Relaxed structures from a DFT study of one Rh atom on free-standing monolayer 1H-MoTe2 with O in place of one Te of the upper face

They can include metastable forms and reference structures, such as a clean host or a free molecule. Learned potentials proposed many of the starting structures, and made any amorphous part.

A slab (Mo21ORhTe41, net moment 3 μB), relaxed in r2SCAN+rVV10:
64
Lattice="15.928 3.0653 0 -10.6187 12.2614 0 0 0 18" pbc="T T F"
Te 1.945 3.615 6.874
Te 5.071 15.035 6.894
Te -0.022 6.305 7.123
Te 3.404 12.138 7.136
Te -1.655 2.953 7.201
Te 12.301 3.023 7.169
Te 5.375 3.105 7.246
Te 10.656 6.154 7.246
Te 3.629 6.311 7.226
Te -0.085 12.262 7.232
Te 8.849 3.105 7.27
Te -3.534 6.137 7.27
Te 7.122 6.195 7.307
Te -5.329 9.245 7.257
Te -1.823 9.243 7.265
Te 1.742 9.231 7.262
Te 5.355 9.267 7.3
Te 8.844 9.26 7.317
Te -3.62 12.295 7.314
Te 7.081 12.343 7.385
Te -7.307 12.45 7.502
Rh 0.898 1.641 8.16
Mo 14.178 3.808 8.918
Mo 0.089 4.279 8.86
Mo -3.463 4.038 9.012
Mo 10.659 4.102 9.046
Mo 3.687 4.246 8.978
Mo -1.744 7.178 9.037
Mo 1.75 7.174 9.02
Mo 4.998 13.23 8.984
Mo 1.725 13.253 9.002
Mo 5.297 1.134 9.126
Mo 7.107 4.133 9.083
Mo -5.291 7.203 9.078
Mo 5.345 7.241 9.101
Mo 8.916 7.187 9.086
Mo -3.58 10.225 9.093
Mo -0.038 10.242 9.051
Mo 3.519 10.232 9.065
Mo 7.07 10.276 9.125
Mo -1.79 13.316 9.062
Mo -6.945 10.279 9.152
Mo -9.165 12.109 9.646
O 4.877 14.948 10.096
Te 1.808 2.882 10.397
Te -1.577 2.915 10.653
Te 12.434 3.031 10.827
Te -3.486 6.086 10.815
Te 0.014 6.114 10.824
Te 10.722 6.138 10.848
Te 3.538 6.19 10.848
Te 1.737 9.194 10.836
Te -0.027 12.281 10.841
Te 6.979 12.46 10.833
Te 8.887 3.104 10.859
Te 5.317 3.168 10.885
Te 7.132 6.187 10.878
Te -1.78 9.199 10.857
Te 8.878 9.245 10.885
Te 5.302 9.265 10.911
Te 3.421 12.244 10.898
Te -3.534 12.299 10.874
Te -5.266 9.177 10.95
Te -6.916 12.248 11.126

A slab (Mo21OTe41), relaxed in r2SCAN+rVV10:
63
Lattice="15.928 3.0653 0 -10.6187 12.2614 0 0 0 18" pbc="T T F"
Te -6.859 12.126 6.971
Te -10.517 12.207 7.077
Te 12.301 2.972 7.19
Te -5.248 9.112 7.221
Te -3.503 12.243 7.239
Te 5.329 3.106 7.296
Te 8.863 3.053 7.339
Te -3.461 6.047 7.344
Te 0.051 6.189 7.29
Te 3.573 6.19 7.341
Te -1.755 9.164 7.327
Te 1.798 9.199 7.338
Te 5.341 9.201 7.322
Te 8.893 9.183 7.345
Te -0.022 12.211 7.301
Te 3.507 12.232 7.283
Te 7.01 12.274 7.274
Te 1.898 3.072 7.42
Te 7.127 6.142 7.35
Te 10.71 6.109 7.356
Te -1.573 2.903 7.475
Mo -7.04 10.172 8.937
Mo 14.065 3.699 9.042
Mo -5.29 13.274 8.984
Mo 10.692 4.04 9.117
Mo 7.097 4.08 9.125
Mo -5.238 7.129 9.114
Mo -1.727 7.121 9.135
Mo 8.912 7.129 9.141
Mo 5.348 7.185 9.142
Mo -3.568 10.217 9.061
Mo 0.012 10.204 9.12
Mo 3.572 10.232 9.121
Mo 7.093 10.243 9.104
Mo -1.77 13.248 9.108
Mo 1.743 13.258 9.088
Mo 5.186 13.381 9.055
Mo 0.519 1.588 9.203
Mo -3.441 4.019 9.16
Mo 3.643 4.197 9.168
Mo 0.152 4.307 9.176
Mo 1.785 7.179 9.155
O 5.033 15.158 10.065
Te -7.552 12.471 10.332
Te -1.562 2.835 10.832
Te 7.054 12.401 10.803
Te 5.326 2.997 10.891
Te 8.876 3.038 10.902
Te -3.487 6.083 10.933
Te 7.122 6.124 10.928
Te 10.7 6.086 10.93
Te -5.354 9.235 10.853
Te -1.805 9.207 10.886
Te 1.797 9.236 10.931
Te 5.359 9.246 10.927
Te 8.884 9.219 10.901
Te -3.62 12.247 10.863
Te -0.015 12.237 10.913
Te 3.542 12.296 10.914
Te 12.388 2.963 10.984
Te 1.838 3.217 11.029
Te 0.024 6.232 11.022
Te 3.588 6.213 10.973
